Relaxed structures: P63mc GaN(11-20) on P21/m HfSe3(001)

2 cells of GaN(11-20) on 3 of HfSe3(001), with [0001] along [100]; the film is strained by +3.7% and +1.3% in the plane and −1.2% along its normal. The learned potential PET-MAD placed the film on the substrate, for up to three pairs of terminations. DFT then relaxed up to 6 Å on each side of the interface, with the rest of the substrate held and the rest of the film rigid, and the same atoms of each slab alone.

The interface (48 Ga, 18 Hf, 48 N and 54 Se atoms), relaxed in r2SCAN+rVV10:
168
Lattice="0 5.3766 0 -11.1691 0 0 0 0 60.48" pbc="T T F"
Se -10.245 2.143 7.709
Se -6.521 2.143 7.709
Se -2.799 2.143 7.709
Se -10.237 5.163 7.688
Se -6.514 5.163 7.688
Se -2.791 5.163 7.688
Hf -8.38 0.96 9.309
Hf -4.656 0.96 9.309
Hf -0.933 0.96 9.309
Se -8.377 3.65 10.299
Se -4.654 3.65 10.299
Se -0.93 3.65 10.299
Se -10.239 0.956 11.279
Se -6.516 0.956 11.279
Se -2.793 0.956 11.279
Hf -10.238 3.645 12.266
Hf -6.515 3.645 12.266
Hf -2.792 3.645 12.266
Se -8.377 2.452 13.864
Se -4.654 2.452 13.864
Se -0.931 2.452 13.864
Se -8.377 4.816 13.896
Se -4.654 4.816 13.896
Se -0.931 4.816 13.896
Se -10.238 1.014 17.106
Se -6.515 1.014 17.106
Se -2.792 1.014 17.106
Se -10.238 3.378 17.138
Se -6.515 3.378 17.138
Se -2.792 3.378 17.138
Hf -8.377 2.184 18.736
Hf -4.654 2.184 18.736
Hf -0.931 2.184 18.736
Se -8.377 4.875 19.715
Se -4.654 4.875 19.715
Se -0.931 4.875 19.715
Se -10.238 2.185 20.702
Se -6.515 2.185 20.702
Se -2.792 2.185 20.702
Hf -10.238 4.876 21.681
Hf -6.515 4.876 21.681
Hf -2.792 4.876 21.681
Se -8.377 0.67 23.311
Se -4.654 0.67 23.311
Se -0.931 0.67 23.311
Se -8.377 3.683 23.279
Se -4.654 3.683 23.279
Se -0.931 3.683 23.279
Se -10.238 2.244 26.522
Se -6.515 2.244 26.522
Se -2.792 2.244 26.522
Se -10.238 4.609 26.554
Se -6.515 4.609 26.554
Se -2.792 4.609 26.554
Hf -8.377 3.415 28.151
Hf -4.654 3.415 28.151
Hf -0.931 3.415 28.151
Se -8.365 0.716 29.114
Se -4.647 0.715 29.138
Se -0.948 0.747 29.126
Se -10.24 3.419 30.107
Se -6.51 3.405 30.119
Se -2.795 3.413 30.128
Hf -10.237 0.744 31.068
Hf -6.511 0.697 31.099
Hf -2.796 0.73 31.125
Se -8.354 1.949 32.583
Se -0.912 4.848 32.561
Se -4.687 1.931 32.669
Se -8.443 4.958 32.736
Se -4.61 4.953 32.838
Se -0.907 1.821 32.881
N -8.821 1.439 35.64
N -3.253 1.446 35.615
N -7.017 4.126 35.619
N -1.468 4.136 35.604
Ga -1.598 2.291 35.738
Ga -7.187 2.304 35.826
Ga -8.665 4.979 35.789
Ga -3.112 4.988 35.781
N -6.045 1.475 37.132
N -0.474 1.483 37.1
Ga -9.824 2.172 37.098
Ga -4.223 2.173 37.093
N -9.821 4.168 37.107
N -4.23 4.166 37.123
Ga -6.046 4.858 37.102
Ga -0.477 4.864 37.078
N -8.863 1.494 38.71
N -3.273 1.493 38.708
Ga -7.014 2.179 38.731
Ga -1.429 2.181 38.708
N -7.014 4.181 38.71
N -1.422 4.183 38.7
Ga -8.861 4.869 38.719
Ga -3.268 4.868 38.72
N -6.056 1.488 40.275
N -0.476 1.491 40.267
Ga -9.803 2.178 40.273
Ga -4.213 2.178 40.27
N -9.814 4.178 40.27
N -4.227 4.178 40.27
Ga -6.07 4.865 40.271
Ga -0.488 4.867 40.267
N -8.853 1.492 41.84
N -3.268 1.492 41.84
Ga -7.009 2.179 41.84
Ga -1.424 2.179 41.84
N -7.018 4.179 41.838
N -1.433 4.179 41.838
Ga -8.863 4.868 41.839
Ga -3.279 4.868 41.839
N -6.06 1.492 43.412
N -0.476 1.492 43.412
Ga -9.801 2.179 43.413
Ga -4.216 2.179 43.413
N -9.81 4.179 43.411
N -4.225 4.179 43.411
Ga -6.071 4.868 43.411
Ga -0.486 4.868 43.411
N -8.853 1.492 44.985
N -3.268 1.492 44.985
Ga -7.009 2.179 44.985
Ga -1.424 2.179 44.985
N -7.018 4.179 44.984
N -1.433 4.179 44.984
Ga -8.863 4.868 44.984
Ga -3.279 4.868 44.984
N -6.06 1.492 46.558
N -0.476 1.492 46.558
Ga -9.801 2.179 46.558
Ga -4.216 2.179 46.558
N -9.81 4.179 46.557
N -4.225 4.179 46.557
Ga -6.071 4.868 46.557
Ga -0.486 4.868 46.557
N -8.853 1.492 48.131
N -3.268 1.492 48.131
Ga -7.009 2.179 48.131
Ga -1.424 2.179 48.131
N -7.018 4.179 48.129
N -1.433 4.179 48.129
Ga -8.863 4.868 48.13
Ga -3.279 4.868 48.13
N -6.071 1.5 49.702
N -0.486 1.5 49.702
Ga -9.806 2.186 49.675
Ga -4.222 2.186 49.675
N -9.799 4.189 49.703
N -4.214 4.189 49.703
Ga -6.063 4.873 49.673
Ga -0.479 4.873 49.673
N -8.851 1.49 51.287
N -3.267 1.49 51.287
Ga -7.029 2.179 51.32
Ga -1.445 2.179 51.32
N -7.018 4.178 51.287
N -1.433 4.178 51.287
Ga -8.838 4.868 51.32
Ga -3.254 4.868 51.32
Ga -10.003 2.315 52.594
Ga -4.418 2.315 52.594
Ga -5.863 5.003 52.594
Ga -0.279 5.003 52.594
N -6.047 1.449 52.805
N -0.463 1.449 52.805
N -9.821 4.136 52.805
N -4.237 4.136 52.805

The strained slab of P63mc GaN(11-20) alone (48 Ga and 48 N atoms), relaxed in r2SCAN+rVV10:
96
Lattice="0 5.3766 0 -11.1691 0 0 0 0 30.24" pbc="T T F"
N -8.836 1.44 6.52
N -3.251 1.44 6.52
N -7.034 4.129 6.519
N -1.45 4.129 6.519
Ga -7.208 2.306 6.721
Ga -1.624 2.306 6.721
Ga -8.662 4.994 6.721
Ga -3.078 4.995 6.721
N -6.056 1.477 8.035
N -0.471 1.478 8.035
Ga -9.819 2.169 8.001
Ga -4.235 2.169 8
N -9.815 4.165 8.035
N -4.23 4.165 8.035
Ga -6.051 4.857 8
Ga -0.467 4.857 8
N -8.862 1.492 9.624
N -3.278 1.492 9.624
Ga -7.014 2.177 9.64
Ga -1.429 2.176 9.641
N -7.009 4.181 9.623
N -1.424 4.18 9.623
Ga -8.857 4.865 9.64
Ga -3.272 4.865 9.64
N -6.059 1.487 11.193
N -0.474 1.487 11.193
Ga -9.8 2.175 11.187
Ga -4.216 2.175 11.187
N -9.813 4.175 11.192
N -4.228 4.176 11.192
Ga -6.071 4.863 11.186
Ga -0.487 4.863 11.186
N -8.853 1.49 12.759
N -3.269 1.49 12.759
Ga -7.009 2.178 12.759
Ga -1.425 2.178 12.759
N -7.018 4.178 12.757
N -1.433 4.178 12.757
Ga -8.864 4.866 12.758
Ga -3.279 4.866 12.758
N -6.061 1.49 14.332
N -0.476 1.49 14.332
Ga -9.802 2.178 14.332
Ga -4.217 2.178 14.332
N -9.81 4.178 14.33
N -4.226 4.178 14.33
Ga -6.071 4.866 14.33
Ga -0.487 4.866 14.33
N -8.853 1.49 15.904
N -3.269 1.49 15.904
Ga -7.009 2.178 15.905
Ga -1.425 2.178 15.905
N -7.018 4.178 15.903
N -1.433 4.178 15.903
Ga -8.864 4.866 15.903
Ga -3.279 4.866 15.903
N -6.061 1.49 17.477
N -0.476 1.49 17.477
Ga -9.802 2.178 17.477
Ga -4.217 2.178 17.477
N -9.81 4.178 17.476
N -4.226 4.178 17.476
Ga -6.071 4.866 17.476
Ga -0.487 4.866 17.476
N -8.853 1.49 19.05
N -3.269 1.49 19.05
Ga -7.009 2.178 19.05
Ga -1.425 2.178 19.05
N -7.018 4.178 19.048
N -1.433 4.178 19.048
Ga -8.864 4.866 19.049
Ga -3.279 4.866 19.049
N -6.071 1.498 20.621
N -0.487 1.498 20.621
Ga -9.807 2.184 20.594
Ga -4.222 2.184 20.594
N -9.799 4.187 20.622
N -4.214 4.187 20.622
Ga -6.064 4.872 20.592
Ga -0.479 4.872 20.592
N -8.852 1.488 22.206
N -3.267 1.488 22.206
Ga -7.03 2.178 22.239
Ga -1.445 2.178 22.239
N -7.018 4.177 22.206
N -1.434 4.177 22.206
Ga -8.839 4.866 22.239
Ga -3.254 4.866 22.239
Ga -10.003 2.313 23.513
Ga -4.419 2.313 23.513
Ga -5.864 5.002 23.513
Ga -0.279 5.002 23.513
N -6.048 1.448 23.724
N -0.463 1.448 23.724
N -9.822 4.135 23.724
N -4.237 4.135 23.724
